Relaxed structures from a DFT study of the aqueous oxidation of the Si-C bond of SiF3-CH3 (a cluster model of a low-k organosilicate) by H2SO5; 3 further explicit waters, its parts already together

They can include metastable forms and fragments. Learned potentials proposed many of the starting structures.

The reactants' complex (1 C, 3 F, 11 H, 8 O, 1 S and 1 Si atoms, singlet), relaxed in B3LYP-D4 in a continuum of water:
25
pbc="F F F"
F -1.757 -0.404 0.72
Si -2.47 -0.153 -0.699
F -3.977 0.21 -0.299
F -1.869 1.213 -1.263
C -2.385 -1.564 -1.835
O 0.826 -1.355 1.537
O 0.831 -2.227 0.395
S 1.542 -1.461 -0.903
O 2.889 -1.119 -0.482
O 1.429 -2.508 -1.887
O 0.702 -0.29 -1.156
O 3.378 1.263 0.988
O 1.089 1.989 0.133
O -0.638 2.207 2.01
H -1.344 -1.787 -2.106
H -2.833 -2.45 -1.358
H -2.953 -1.332 -2.751
H -0.066 -0.954 1.479
H 0.389 2.071 0.883
H 3.412 1.101 1.944
H 3.36 0.372 0.574
H 2.011 1.793 0.557
H 0.876 1.161 -0.392
H -1.115 1.368 2.123
H -1.325 2.857 1.789

The products' complex (1 C, 3 F, 11 H, 8 O, 1 S and 1 Si atoms, singlet), relaxed in B3LYP-D4 in a continuum of water:
25
pbc="F F F"
F -2.683 -1.331 -2.041
Si -1.537 -1.218 -0.843
F -1.164 -2.791 -0.972
F -2.657 -0.828 0.264
C -0.873 0.466 -2.936
O -0.637 -0.059 -1.617
O -0.241 -1.088 0.468
S -0.174 -1.383 1.948
O 1.229 -1.417 2.311
O -0.841 -0.147 2.641
O -0.969 -2.516 2.33
O 0.141 2.121 1.767
O 1.256 1.294 -0.497
O 3 -0.292 0.447
H -0.065 1.181 -3.144
H -0.849 -0.339 -3.683
H -1.841 0.983 -2.98
H 0.854 1.694 0.332
H 0.763 2.545 2.383
H -0.576 2.765 1.635
H -0.439 0.736 2.34
H 0.521 0.726 -0.92
H 1.997 0.644 -0.167
H 3.305 -0.961 -0.186
H 2.479 -0.784 1.12

An intermediate (1 C, 3 F, 11 H, 8 O, 1 S and 1 Si atoms, singlet), relaxed in B3LYP-D4 in a continuum of water:
25
pbc="F F F"
F -1.063 1.038 -1.363
Si -0.498 -0.471 -1.795
F 1.131 0.191 -1.558
F -2.055 -1.079 -1.705
C -0.187 -0.794 -3.593
O 0.089 -1.514 -0.543
O -0.805 -2.402 0.15
S -0.89 -1.908 1.725
O -1.714 -0.699 1.728
O -1.519 -3.055 2.326
O 0.487 -1.648 2.134
O -1.169 1.762 1.205
O 2.024 0.112 0.875
O 1.241 2.348 1.969
H 0.625 -1.531 -3.701
H -1.078 -1.176 -4.111
H 0.148 0.129 -4.092
H 1.802 1.003 1.305
H -1.128 1.703 0.217
H -0.245 2.037 1.534
H -1.348 0.809 1.511
H 1.724 0.153 -0.085
H 1.453 -0.582 1.333
H 1.604 3.173 1.601
H 1.369 2.403 2.932
